Relaxed structures: Sr0.5Ca0.5SnO3/AgTaO3 on SrTiO3(001)

Each layer is strained to the substrate's lattice, and an alloy is one ordered cell. In a superlattice, the layers' middles were held while the interfaces relaxed.

A superlattice of the two layers (Ag11Ca6O72Sn13Sr7Ta11), relaxed in r2SCAN:
120
Lattice="5.524 0 0 0 5.524 0 0 0.3766 48.2881" pbc="T T T"
Ta 0.007 0.004 0.026
O 3.889 1.049 0.13
O 4.465 3.862 0.165
Ag 2.768 0.021 1.971
O 0.338 0.082 1.955
Ag 0.008 2.777 1.961
O 2.425 2.759 2.001
O 4.353 1.64 3.747
O 3.974 4.4 3.712
Ta 2.767 2.828 3.922
Ta 0.015 0.072 3.963
O 1.587 1.25 4.181
O 1.198 4.027 4.15
Ag 2.78 0.098 5.918
O 5.236 0.096 5.916
O 3.049 2.876 5.918
Ag 5.509 2.866 5.911
O 1.178 1.719 7.688
O 1.584 4.481 7.688
Ta 0 0.137 7.888
Ta 2.762 2.899 7.888
O 3.94 1.316 8.088
O 4.346 4.078 8.088
O 0.28 0.171 9.86
Ag 2.748 0.171 9.86
Ag 0.014 2.933 9.86
O 2.482 2.933 9.86
O 4.346 1.788 11.632
O 3.94 4.55 11.632
Ta 0 0.205 11.832
Ta 2.762 2.967 11.832
O 1.584 1.385 12.032
O 1.178 4.147 12.032
Ag 2.776 0.24 13.804
O 5.244 0.24 13.804
O 3.042 3.002 13.804
Ag 5.51 3.002 13.804
O 1.177 1.864 15.581
O 1.586 4.627 15.567
Ta 5.523 0.278 15.77
Ta 2.763 3.043 15.77
O 3.943 1.462 15.971
O 4.35 4.218 15.972
O 0.273 0.306 17.741
Ag 2.731 0.331 17.709
O 2.485 3.093 17.738
Ag 0.012 3.082 17.754
O 4.32 1.945 19.546
O 3.894 4.768 19.524
Ta 5.51 0.379 19.715
Ta 2.752 3.156 19.714
O 1.554 1.586 19.902
O 1.219 4.366 19.93
O 5.268 0.29 21.657
O 3.064 3.181 21.658
Sr 2.745 0.424 21.759
Ag 5.493 3.182 21.798
O 1.095 2.022 23.414
O 1.704 4.821 23.618
Sn 0.005 0.345 23.761
Sn 2.754 3.116 23.766
O 3.839 1.438 23.908
O 4.402 4.237 24.193
O 0.315 0.608 25.806
Ca 0.005 2.942 25.796
O 2.326 3.089 25.811
Sr 2.809 5.719 25.804
O 4.457 4.205 27.447
O 3.848 1.457 27.637
Sn 0.001 0.372 27.846
Sn 2.77 3.133 27.847
O 1.677 4.801 28.062
O 1.082 2.052 28.248
Sr 2.72 0.564 29.88
O 3.223 3.147 29.887
Ca 0.017 3.336 29.877
O 5.182 5.664 29.886
O 1.078 2.058 31.517
O 1.672 4.806 31.686
Sn 0 0.377 31.922
Sn 2.762 3.139 31.922
O 3.852 1.471 32.158
O 4.446 4.22 32.327
O 0.346 0.606 33.968
Ca 5.505 2.936 33.968
O 2.301 3.134 33.968
Sr 2.805 5.709 33.968
O 4.446 4.22 35.608
O 3.852 1.471 35.777
Sn 0 0.377 36.013
Sn 2.762 3.139 36.013
O 1.672 4.806 36.249
O 1.078 2.058 36.419
Sr 2.719 0.568 38.059
O 3.223 3.143 38.059
Ca 0.019 3.341 38.059
O 5.178 5.671 38.059
O 1.076 2.059 39.704
O 1.672 4.807 39.873
Sn 5.522 0.377 40.105
Sn 2.761 3.138 40.104
O 3.849 1.471 40.343
O 4.444 4.22 40.517
Sr 2.801 5.706 42.149
O 0.341 0.605 42.154
Ca 5.504 2.941 42.159
O 2.301 3.135 42.154
O 4.439 4.222 43.816
O 3.84 1.461 43.962
Sn 5.521 0.382 44.2
Sn 2.755 3.131 44.199
O 1.655 4.795 44.442
O 1.069 2.06 44.603
Sr 2.733 0.541 46.232
O 3.218 3.125 46.235
Ca 0.027 3.357 46.27
O 5.202 5.732 46.273
O 1.139 1.927 47.849
O 1.541 4.704 47.934
Sn 2.769 3.14 48.282
